Relaxed structures from a DFT study of these cases:
- Ti on Ga's site with added H near the interface of amorphous Al2O3 on amorphous InGa3Zn2O8
- Ti on Ga's site near the interface of amorphous Al2O3 on amorphous InGa3Zn2O8

They can include metastable forms and reference structures, such as a clean host or a free molecule. Learned potentials proposed many of the starting structures, and made any amorphous part.

A periodic cell (Al52Ga29HIn10O158TiZn20), relaxed in r2SCAN:
271
Lattice="11 0 0 0 11 0 0 0 25.3497" pbc="T T T"
Ga 8.365 3.893 0.234
O 7.867 9.368 0.228
O 0.282 9.902 0.284
In 2.509 3.891 0.434
Zn 7.573 0.327 0.708
Zn 3.613 0.666 0.677
O 5.628 7.183 0.763
Ga 9.584 9.077 0.928
Ga 5.538 5.218 0.957
Ga 3.421 7.327 0.998
O 5.787 3.173 1.208
O 8.946 5.449 1.165
O 3.681 5.46 1.153
In 10.974 6.181 1.242
O 1.505 7.719 1.193
O 8.963 2.803 1.622
O 2.987 2.276 1.671
Zn 10.907 2.863 1.692
O 3.278 10.099 1.725
O 0.355 0.983 1.77
Zn 1.429 9.695 1.908
O 8.979 10.543 2.136
O 6.263 0.326 2.157
O 0.781 4.453 2.312
O 9.856 7.78 2.325
Ga 6.014 2.063 2.615
O 5.993 5.472 2.8
Zn 8.298 6.366 2.784
O 3.913 7.807 2.767
O 7.258 7.965 3.121
Ga 10.279 0.366 3.161
Zn 8.663 3.619 3.303
Ga 5.609 7.26 3.287
Ga 2.792 1.981 3.447
Ga 3.826 9.845 3.447
In 7.273 9.987 3.449
O 0.358 9.811 3.606
O 4.621 2.498 3.86
Zn 4.758 4.534 3.898
O 0.941 6.703 3.864
O 7.243 2.394 3.96
Ga 10.693 8.049 3.963
O 2.821 0.318 4.132
Ga 1.247 4.799 4.067
O 9.967 1.832 4.288
O 8.692 5.19 4.323
Zn 2.791 7.115 4.311
O 5.404 9.763 4.375
O 1.722 2.929 4.558
O 3.091 5.185 4.669
O 8.63 10.64 4.932
O 2.943 8.891 5.031
O 5.139 7.2 5.124
Zn 1.581 10.301 5.146
Ga 8.272 1.472 5.24
Ga 5.462 2.394 5.561
O 5.867 4.211 5.624
O 10.005 7.95 5.636
Zn 10.655 2.899 5.848
O 0.49 4.677 5.809
Ga 4.636 8.836 5.948
O 6.625 1.107 6.162
In 7.77 4.943 6.228
Zn 4.762 5.837 6.363
O 8.725 2.822 6.519
In 2.405 3.818 6.506
Zn 10.686 6.273 6.609
O 3.998 2.389 6.711
In 9.058 9.509 6.682
O 0.496 10.237 6.692
O 4.517 10.422 6.973
O 7.023 9.09 7.162
O 0.898 2.43 7.414
O 9.137 5.691 7.522
O 1.278 7 7.483
Ga 6.292 10.76 7.461
O 6.267 5.981 7.617
Zn 1.417 0.558 7.735
O 3.614 5.052 7.711
O 4.181 8.005 7.751
Ga 0.774 8.689 7.781
O 8.704 0.177 8.091
Ga 4.369 1.862 8.424
In 7.968 2.19 8.5
O 10.026 8.788 8.477
Ga 3.801 9.738 8.62
O 6.055 1.155 8.729
Zn 2.844 6.677 8.658
In 6.153 7.778 8.742
O 3.065 0.674 8.843
Ga 5.369 4.778 8.875
O 1.98 9.429 8.907
O 7.049 3.973 9.06
Ga 0.29 2.698 9.178
Zn 8.693 5.11 9.309
O 9.586 3.191 9.546
O 5.476 9.696 9.525
O 0.171 0.814 9.633
O 4.407 3.252 9.628
O 1.544 3.902 9.792
Ga 9.501 10.896 9.786
O 4.766 6.263 9.898
Ga 9.407 7.859 9.947
O 7.685 7.225 10.054
O 10.056 6.212 10.343
Zn 1.827 10.972 10.321
Zn 6.222 0.212 10.576
O 8.152 0.984 10.578
O 2.179 6.817 10.675
Ga 2.986 3.229 10.784
O 9.714 9.439 10.984
In 0.692 5.338 11.182
O 2.953 9.766 11.279
O 2.373 1.639 11.452
In 9.142 2.555 11.699
Ti 4.247 6.208 11.704
Zn 7.693 6.294 11.895
Ga 2.144 8.277 11.872
O 5.276 0.96 12.088
O 10.992 3.492 12.066
O 3.411 4.515 12.052
O 8.223 4.429 12.156
H 5.73 8.748 12.165
O 5.795 6.076 12.403
Zn 3.63 0.117 12.497
O 10.285 0.99 12.781
Ga 1.042 1.497 12.78
Ga 9.787 9.1 12.845
O 3.47 7.473 12.949
O 0.572 8.301 12.939
O 8.316 7.93 12.974
O 0.667 5.629 13.278
Ga 6.619 8.703 13.436
O 1.95 0.011 13.493
Ga 6.265 1.574 13.51
O 8.096 2.047 13.68
O 6.043 3.458 13.688
Zn 4.263 4.082 13.738
Al 0.168 4.041 13.842
Al 7.818 4.01 13.835
O 1.38 2.749 14.024
O 6.766 10.482 13.969
Al 0.72 7.058 14.246
O 9.724 10.02 14.433
Ga 9.471 0.932 14.605
O 9.549 4.007 14.588
O 7.518 5.585 14.753
Al 3.782 7.534 14.779
O 4.241 5.731 14.954
O 5.811 7.719 14.965
O 3.419 9.332 15.077
Al 2.047 10.492 15.145
O 2.126 6.841 15.234
O 5.578 1.418 15.309
O 10.349 7.307 15.281
O 3.332 3.461 15.499
Al 5.914 5.859 15.548
Al 6.583 -0.001 15.615
Al 8.785 6.521 15.678
Al 1.536 2.527 15.803
O 0.863 4.314 15.824
Al 2.579 5.155 15.81
O 10.601 1.921 15.896
Al 9.99 9.022 15.937
O 2.363 0.971 16.046
O 0.719 9.682 16.044
O 8.237 0.371 16.094
O 8.326 8.247 16.095
Al 4.832 2.78 16.212
Al 9.885 3.6 16.366
O 5.86 4.21 16.471
O 5.779 9.807 16.569
Al 6.66 8.246 16.718
Al 4.111 9.367 16.724
O 9.068 5.233 16.904
O 8.176 2.928 16.97
O 4.127 7.649 16.973
O 6.756 6.435 17.119
Al 7.391 4.489 17.326
Al 8.121 1.303 17.584
O 2.666 5.326 17.566
O 4.384 2.038 17.714
O 2.983 10.219 17.653
O 1.653 2.607 17.762
Al 1.222 9.658 17.777
Al 2.788 1.059 17.918
Al 2.96 6.991 18.122
O 10.303 9.166 18.134
O 10.438 3.518 18.184
O 1.508 7.986 18.219
O 6.635 0.665 18.314
Al 1.306 4.373 18.335
Al 0.056 1.855 18.544
O 6.958 8.573 18.458
O 1.018 0.255 18.583
O 9.489 0.898 18.599
O 0.239 5.771 18.591
Al 9.575 5.101 18.934
Al 7.361 6.874 18.916
Al 10.862 7.478 18.952
O 7.607 4.842 19.054
O 9.107 6.906 19.074
Al 5.231 1.606 19.23
Al 6.486 10.099 19.371
Al 9.569 10.284 19.372
O 3.5 0.96 19.683
O 4.84 9.384 19.662
O 3.567 6.822 19.755
O 6.083 2.954 20.134
O 1.999 4.274 20.063
O 6.071 6.481 20.082
O 8.062 10.101 20.233
O 0.603 1.934 20.256
Al 1.102 0.184 20.484
Al 6.256 4.742 20.516
O 5.833 0.505 20.62
Al 5.015 7.859 20.638
O 2.21 9.762 20.594
O 9.883 4.73 20.662
O 0.288 7.533 20.676
Al 3.883 10.495 20.678
Al 3.048 5.528 20.812
O 10.556 10.354 20.792
Al 1.423 3.068 21.253
O 4.475 4.638 21.391
Al 6.676 1.858 21.487
Al 0.137 5.859 21.523
Al 1.828 8.173 21.535
O 6.346 8.599 21.643
O 1.896 6.267 21.92
O 3.693 8.198 21.887
Al 7.71 9.585 21.898
O 8.357 2.363 21.98
O 7.29 4.904 22.029
Al 8.981 4.24 22.146
O 1.123 0.426 22.283
O 2.794 2.478 22.264
O 0.498 3.996 22.397
O 4.023 10.944 22.484
Al 10.736 10.198 22.602
Al 4.232 3.433 22.673
O 9.2 9.071 22.723
O 5.723 2.494 22.848
O 9.871 6.053 22.758
O 7.206 0.108 22.864
O 0.921 8.846 23.044
Al 2.594 0.848 23.054
Al 8.539 1.366 23.464
Al 6.665 5.769 23.454
O 5.089 6.39 23.469
Al 4.297 7.911 23.491
Al 5.478 10.798 23.531
Al 9.327 7.486 23.55
O 10.044 0.489 23.883
O 9.329 3.791 23.95
Al 0.094 3.978 24.076
O 7.663 7.113 24.056
O 5.456 9.143 24.17
O 4.11 3.504 24.436
O 2.961 8.013 24.641
O 2.165 0.567 24.705
Al 5.766 2.605 24.768
O 6.697 4.575 24.833
Al 1.133 8.394 24.785
O 5.177 0.875 24.893
O 7.596 1.924 24.869
O 0.978 5.177 24.998
O 10.345 7.706 24.991
O 0.559 2.605 25.094
Al 6.653 8.19 25.084
Al 0.456 0.758 25.24

A periodic cell (Al52Ga29HIn10O158TiZn20, charge +2), relaxed in r2SCAN:
271
Lattice="11 0 0 0 11 0 0 0 25.3497" pbc="T T T"
Ga 8.364 3.873 0.222
O 7.87 9.375 0.237
O 0.288 9.903 0.291
In 2.515 3.897 0.429
Zn 7.548 0.32 0.684
Zn 3.613 0.677 0.667
O 5.631 7.196 0.775
Ga 5.548 5.222 0.935
Ga 9.592 9.085 0.924
Ga 3.428 7.327 1
O 5.802 3.176 1.204
O 8.95 5.431 1.161
O 3.692 5.46 1.172
In 10.973 6.18 1.224
O 1.512 7.714 1.199
O 8.966 2.796 1.63
O 2.996 2.287 1.671
Zn 10.91 2.879 1.677
O 3.285 10.125 1.743
O 0.388 1.002 1.756
Zn 1.448 9.671 1.902
O 6.268 0.326 2.158
O 8.995 10.542 2.155
O 0.782 4.465 2.314
O 9.863 7.781 2.321
Ga 6.02 2.062 2.603
O 6.018 5.47 2.779
Zn 8.31 6.397 2.751
O 3.925 7.827 2.773
Ga 10.327 0.371 3.121
O 7.264 7.979 3.119
Zn 8.611 3.685 3.249
Ga 5.624 7.254 3.251
Ga 2.789 1.983 3.44
In 7.29 9.994 3.433
Ga 3.85 9.883 3.454
O 0.373 9.81 3.611
O 4.625 2.514 3.845
Zn 4.732 4.546 3.822
O 0.947 6.72 3.886
O 7.245 2.406 3.964
Ga 10.69 8.055 3.96
Ga 1.252 4.823 4.061
O 2.833 0.335 4.164
O 10.015 1.763 4.317
O 8.72 5.224 4.3
Zn 2.792 7.137 4.285
O 5.422 9.822 4.403
O 1.732 2.945 4.561
O 3.109 5.206 4.666
O 8.519 10.639 5.02
O 5.203 7.219 5.119
O 2.962 8.896 5.05
Zn 1.584 10.295 5.143
Ga 8.322 1.505 5.216
Ga 5.494 2.465 5.522
O 5.89 4.268 5.57
O 10.015 7.963 5.644
Zn 10.701 2.915 5.804
O 0.515 4.7 5.813
Ga 4.657 8.831 5.909
O 6.686 1.261 6.241
In 7.801 4.976 6.186
Zn 4.776 5.825 6.312
O 8.778 2.88 6.486
In 2.435 3.823 6.482
Zn 10.703 6.286 6.601
O 4.051 2.405 6.706
In 9.098 9.519 6.7
O 0.539 10.212 6.725
O 4.586 10.417 6.975
O 7.063 9.141 7.348
Ga 6.359 10.822 7.332
O 0.922 2.473 7.425
O 9.125 5.755 7.522
O 1.28 6.991 7.538
O 6.272 5.955 7.61
Zn 1.352 0.605 7.73
O 3.64 5.052 7.698
O 4.212 8.029 7.758
Ga 0.79 8.682 7.833
O 8.8 0.238 8.072
Ga 4.385 1.818 8.4
In 7.991 2.198 8.43
O 10.039 8.818 8.501
Ga 3.739 9.748 8.515
Zn 2.849 6.647 8.675
In 6.141 7.723 8.722
O 3.053 0.637 8.786
O 6.051 1.037 8.766
Ga 5.354 4.742 8.832
O 1.992 9.364 9.012
O 7.043 3.937 9.052
Ga 0.313 2.735 9.183
Zn 8.728 5.063 9.264
O 9.598 3.198 9.543
O 0.224 0.841 9.646
O 4.408 3.206 9.611
O 1.54 3.949 9.833
Ga 9.555 10.921 9.773
O 4.743 6.239 9.874
O 5.187 9.639 9.873
Ga 9.39 7.894 9.951
O 7.636 7.393 10.1
Zn 1.895 10.972 10.334
O 9.973 6.224 10.387
Zn 6.289 0.403 10.635
O 8.191 1 10.572
H 4.581 9.463 10.64
O 2.164 6.819 10.729
Ga 2.991 3.246 10.777
O 9.787 9.472 10.984
In 0.643 5.37 11.221
O 3.026 9.773 11.374
O 2.383 1.65 11.456
In 9.145 2.576 11.697
Ti 4.276 6.21 11.694
Zn 7.736 6.312 11.83
Ga 2.152 8.279 11.918
O 3.477 4.506 12.05
O 5.279 1.006 12.146
O 10.993 3.498 12.103
O 8.221 4.447 12.146
O 5.846 6.257 12.356
Zn 3.611 0.201 12.584
O 10.266 0.983 12.796
Ga 1.016 1.542 12.77
Ga 9.885 9.176 12.828
O 3.533 7.502 12.928
O 8.457 7.903 12.947
O 0.609 8.339 13.02
O 0.588 5.677 13.321
O 1.914 0.039 13.496
Ga 6.218 1.775 13.506
O 8.057 2.069 13.655
O 6.027 3.606 13.716
Zn 4.171 4.072 13.781
Al 7.843 4.073 13.834
Al 0.173 4.065 13.9
O 1.401 2.77 14.024
O 6.681 10.25 13.952
Ga 7.194 8.535 14.111
Al 0.665 7.082 14.338
O 9.665 10.008 14.455
Ga 9.446 0.944 14.606
O 9.533 3.994 14.609
Al 3.79 7.535 14.729
O 7.525 5.629 14.752
O 4.219 5.727 14.97
O 5.768 7.641 15.022
O 3.394 9.311 15.09
Al 2.031 10.499 15.14
O 5.542 1.412 15.24
O 2.131 6.864 15.242
O 10.296 7.327 15.419
O 3.329 3.458 15.522
Al 6.52 10.961 15.537
Al 5.903 5.789 15.559
Al 1.538 2.527 15.809
O 0.873 4.328 15.805
Al 2.568 5.171 15.83
Al 8.734 6.497 15.792
O 10.587 1.913 15.876
O 8.123 8.279 15.922
O 8.165 0.373 16.038
O 2.366 0.971 16.042
Al 9.969 9.06 16.009
O 0.706 9.694 16.025
Al 4.816 2.754 16.228
Al 9.839 3.553 16.39
O 5.854 4.178 16.488
O 5.742 9.815 16.574
Al 4.078 9.386 16.733
Al 6.445 8.174 16.829
O 9.046 5.178 16.937
O 8.142 2.888 16.982
O 6.796 6.387 17.132
O 4.242 7.684 17.085
Al 7.369 4.438 17.387
Al 8.076 1.254 17.571
O 2.682 5.342 17.578
O 4.384 2.001 17.715
O 2.952 10.221 17.659
O 1.647 2.604 17.757
Al 1.212 9.658 17.759
Al 2.774 1.055 17.931
O 10.238 9.152 18.037
O 10.415 3.485 18.185
Al 2.984 7.004 18.153
O 1.501 7.983 18.191
O 6.613 0.631 18.33
Al 1.335 4.362 18.356
O 6.954 8.535 18.484
O 0.989 0.242 18.573
O 9.47 0.865 18.557
Al 0.032 1.837 18.554
O 0.243 5.737 18.566
Al 9.585 5.067 18.942
Al 10.878 7.437 18.935
Al 7.373 6.84 18.966
O 9.121 6.888 19.035
O 7.61 4.823 19.094
Al 5.22 1.579 19.247
Al 6.473 10.077 19.405
Al 9.557 10.266 19.353
O 3.481 0.945 19.69
O 4.823 9.367 19.657
O 3.552 6.817 19.787
O 6.069 2.932 20.14
O 2.007 4.263 20.072
O 6.054 6.457 20.092
O 8.064 10.092 20.229
O 0.597 1.921 20.253
Al 1.1 0.167 20.478
Al 6.234 4.718 20.547
O 5.819 0.481 20.633
Al 5.009 7.849 20.648
O 2.203 9.744 20.583
O 9.888 4.726 20.667
O 0.298 7.507 20.654
Al 3.874 10.475 20.688
Al 3.044 5.518 20.842
O 10.559 10.32 20.764
Al 1.42 3.051 21.257
O 4.473 4.626 21.41
Al 6.677 1.833 21.497
Al 0.141 5.846 21.541
Al 1.829 8.162 21.536
O 6.357 8.6 21.615
O 1.894 6.266 21.941
O 3.695 8.206 21.895
Al 7.715 9.586 21.901
O 8.357 2.361 21.969
O 7.286 4.899 22.037
Al 8.974 4.23 22.143
O 1.115 0.413 22.271
O 2.789 2.464 22.267
O 0.507 3.998 22.392
O 4.017 10.935 22.489
Al 10.732 10.186 22.591
Al 4.228 3.412 22.681
O 9.203 9.067 22.722
O 9.869 6.046 22.765
O 7.21 0.116 22.856
O 5.72 2.477 22.852
Al 2.585 0.833 23.048
O 0.917 8.836 23.038
Al 8.556 1.379 23.462
Al 6.667 5.776 23.455
O 5.092 6.4 23.48
Al 4.297 7.92 23.498
Al 5.478 10.805 23.528
Al 9.33 7.483 23.552
O 10.05 0.485 23.878
O 9.334 3.77 23.942
Al 0.099 3.978 24.07
O 7.666 7.119 24.06
O 5.468 9.148 24.16
O 4.116 3.501 24.441
O 2.168 0.559 24.701
O 2.966 8.026 24.65
Al 5.771 2.603 24.767
O 6.702 4.577 24.828
Al 1.137 8.395 24.782
O 5.194 0.869 24.904
O 7.604 1.931 24.867
O 0.984 5.178 24.992
O 10.348 7.708 24.992
O 0.567 2.608 25.088
Al 6.657 8.197 25.084
Al 0.462 0.759 25.23

A periodic cell (Al52Ga29HIn10O158TiZn20, charge +2), relaxed in r2SCAN:
271
Lattice="11 0 0 0 11 0 0 0 25.3497" pbc="T T T"
Ga 8.362 3.864 0.213
O 7.846 9.373 0.246
O 0.286 9.894 0.288
In 2.527 3.886 0.428
Zn 7.493 0.321 0.695
Zn 3.613 0.67 0.686
O 5.622 7.175 0.769
Ga 9.579 9.087 0.915
Ga 5.548 5.212 0.978
Ga 3.439 7.316 1.017
O 5.794 3.185 1.216
O 3.688 5.447 1.182
O 8.941 5.42 1.167
In 10.969 6.176 1.236
O 1.513 7.707 1.21
O 8.993 2.776 1.596
O 0.39 0.992 1.744
O 3 2.284 1.697
Zn 10.939 2.874 1.662
O 3.293 10.103 1.752
Zn 1.449 9.662 1.898
O 6.261 0.369 2.216
O 8.979 10.536 2.153
O 0.762 4.467 2.345
O 9.848 7.785 2.314
Ga 6.011 2.115 2.651
Zn 8.294 6.396 2.741
O 5.996 5.477 2.836
O 3.924 7.796 2.807
Ga 10.311 0.378 3.1
Zn 8.681 3.671 3.215
O 7.256 7.968 3.155
Ga 5.616 7.258 3.345
In 7.286 9.991 3.445
Ga 2.793 2.013 3.475
Ga 3.856 9.873 3.466
O 0.364 9.82 3.602
O 4.618 2.58 3.902
Zn 4.717 4.621 3.943
O 0.909 6.724 3.91
O 7.252 2.495 3.979
Ga 10.662 8.071 3.956
Ga 1.219 4.824 4.097
O 2.869 0.351 4.173
O 9.984 1.784 4.276
O 8.762 5.215 4.271
Zn 2.755 7.132 4.32
O 5.424 9.758 4.416
O 1.71 2.948 4.601
O 3.061 5.215 4.743
O 8.508 10.665 5.023
O 2.959 8.893 5.05
Zn 1.589 10.298 5.107
Ga 8.29 1.523 5.203
O 5.191 7.176 5.21
Ga 5.439 2.516 5.596
O 9.962 8.005 5.63
O 5.883 4.316 5.709
Zn 10.736 2.865 5.765
O 0.474 4.705 5.852
Ga 4.634 8.805 5.947
In 7.86 4.898 6.134
O 6.63 1.262 6.21
O 8.776 2.852 6.499
Zn 4.825 5.89 6.55
In 2.398 3.914 6.569
Zn 10.669 6.34 6.583
In 9.046 9.529 6.715
O 0.616 10.28 6.728
O 4 2.453 6.78
O 4.515 10.391 6.977
O 7.007 9.153 7.301
Ga 6.286 10.827 7.31
O 0.895 2.434 7.387
O 1.26 7.09 7.431
O 9.079 5.771 7.49
Zn 1.568 0.653 7.607
O 4.176 7.986 7.849
Ga 0.83 8.774 7.839
O 3.592 5.106 7.855
O 6.218 6.017 7.919
O 8.793 0.221 8.089
In 7.95 2.146 8.445
Ga 4.405 1.854 8.467
O 10.079 8.88 8.5
Ga 3.795 9.73 8.593
Zn 2.71 6.685 8.699
O 3.08 0.66 8.836
O 6.042 1.026 8.76
In 6.147 7.869 8.866
Ga 0.23 2.64 9.13
O 7.05 3.882 9.129
Ga 5.383 4.743 9.055
O 2.019 9.404 9.079
Zn 8.725 5.032 9.223
O 9.543 3.154 9.547
O 4.395 3.197 9.707
O 1.434 3.892 9.704
O 0.164 0.838 9.753
Ga 9.532 10.882 9.8
O 5.185 9.596 9.893
Ga 9.54 7.906 9.951
O 7.744 7.602 10.124
O 9.981 6.178 10.349
Zn 1.865 10.971 10.314
O 4.89 5.922 10.431
O 1.888 6.938 10.519
O 8.137 0.918 10.607
Zn 6.228 0.189 10.65
Ga 2.871 3.27 10.71
H 3.957 9.483 10.985
O 9.923 9.466 11.031
In 0.702 5.303 11.195
O 2.301 1.633 11.431
O 3.109 9.675 11.502
In 9.021 2.58 11.665
Zn 7.981 6.437 11.711
Ga 2.245 8.04 11.925
O 5.145 1.073 12.024
O 2.867 4.606 11.98
O 10.974 3.38 12.123
O 8.327 4.616 12.088
Ti 4.701 5.816 12.202
Zn 3.524 0.303 12.624
O 6.168 6.829 12.565
Ga 0.87 1.588 12.692
Ga 9.954 9.119 12.88
O 10.087 1.087 12.963
O 5.191 4.014 13.009
O 3.578 7.239 12.959
O 8.593 7.866 13.014
O 0.721 8.299 13.046
Ga 5.877 2.284 13.167
O 0.487 5.642 13.289
O 1.782 0.059 13.441
O 7.652 2.526 13.421
Zn 3.304 3.711 13.635
Ga 6.856 8.287 13.591
O 6.61 10.075 13.632
Al 8.111 4.235 13.773
Al 0.217 4.036 13.907
O 1.504 2.745 13.995
Al 0.663 7.021 14.322
O 9.832 9.949 14.528
O 9.612 3.878 14.619
Ga 9.629 0.801 14.755
O 7.548 5.597 14.754
Al 3.758 7.489 14.834
O 5.472 1.551 14.915
O 4.226 5.718 15.03
O 3.392 9.321 14.986
Al 6.466 0.003 15.097
O 5.822 7.645 15.072
Al 1.997 10.467 15.08
O 2.102 6.81 15.247
O 10.35 7.233 15.445
O 3.289 3.445 15.585
Al 5.905 5.804 15.58
O 8.058 0.5 15.783
O 0.885 4.289 15.777
Al 8.729 6.534 15.844
O 10.682 1.872 15.946
Al 1.57 2.501 15.854
Al 2.605 5.175 15.876
O 2.389 0.931 15.995
Al 4.831 2.738 16.145
O 8.303 8.288 16.072
Al 10.051 8.942 16.062
O 0.775 9.636 16.068
O 5.793 9.924 16.342
Al 9.883 3.538 16.42
O 5.921 4.124 16.376
Al 4.14 9.437 16.622
Al 6.627 8.317 16.676
O 9.067 5.147 16.916
O 8.2 2.852 16.985
O 4.116 7.716 16.95
O 6.829 6.401 17.093
Al 7.402 4.397 17.347
Al 8.048 1.187 17.454
O 4.452 1.952 17.631
O 2.673 5.336 17.614
O 3.036 10.214 17.641
O 1.689 2.582 17.757
Al 1.3 9.637 17.784
Al 2.825 1.033 17.911
Al 2.995 7.018 18.146
O 10.289 9.113 18.07
O 10.461 3.47 18.192
O 1.519 7.969 18.243
O 6.638 0.599 18.308
O 9.478 0.781 18.422
Al 1.322 4.349 18.385
O 6.901 8.578 18.404
Al 0.046 1.793 18.513
O 1.037 0.225 18.565
O 0.227 5.734 18.579
Al 9.563 5.075 18.946
Al 7.341 6.873 18.885
Al 10.871 7.439 18.946
O 9.094 6.891 19.013
O 7.605 4.799 19.055
Al 5.263 1.573 19.207
Al 9.559 10.233 19.333
Al 6.477 10.078 19.393
O 3.533 0.957 19.653
O 4.837 9.364 19.679
O 3.583 6.809 19.772
O 6.076 2.934 20.117
O 2.005 4.249 20.08
O 6.074 6.468 20.059
O 0.587 1.908 20.228
O 8.068 10.043 20.214
Al 1.092 0.162 20.476
Al 6.253 4.726 20.52
O 5.85 0.484 20.615
O 2.213 9.756 20.578
O 9.876 4.725 20.665
O 0.278 7.512 20.669
Al 5.016 7.843 20.658
Al 3.889 10.49 20.677
Al 3.052 5.513 20.828
O 10.547 10.332 20.756
Al 1.407 3.033 21.253
O 4.481 4.621 21.393
Al 6.677 1.845 21.482
Al 0.137 5.842 21.537
Al 1.828 8.162 21.537
O 6.357 8.575 21.641
O 1.894 6.261 21.92
O 3.686 8.195 21.895
Al 7.715 9.567 21.899
O 8.356 2.351 21.972
O 7.285 4.894 22.029
Al 8.973 4.224 22.147
O 1.114 0.414 22.269
O 2.788 2.455 22.254
O 0.499 3.987 22.387
O 4.028 10.941 22.479
Al 10.728 10.181 22.589
Al 4.229 3.406 22.666
O 9.206 9.056 22.72
O 5.718 2.467 22.844
O 9.872 6.035 22.77
O 7.213 0.093 22.862
Al 2.589 0.827 23.046
O 0.922 8.837 23.039
Al 8.544 1.359 23.462
Al 6.661 5.764 23.456
O 5.086 6.388 23.463
Al 4.289 7.906 23.5
Al 5.481 10.796 23.532
Al 9.326 7.472 23.553
O 10.049 0.476 23.874
O 9.336 3.766 23.942
Al 0.101 3.972 24.069
O 7.662 7.108 24.064
O 5.452 9.139 24.168
O 4.111 3.481 24.43
O 2.179 0.545 24.701
O 2.962 8.005 24.659
Al 5.769 2.604 24.768
O 6.694 4.566 24.83
Al 1.137 8.384 24.786
O 5.204 0.859 24.918
O 7.594 1.926 24.865
O 0.98 5.165 25.007
O 10.345 7.701 24.993
O 0.586 2.597 25.075
Al 6.645 8.183 25.083
Al 0.466 0.748 25.222
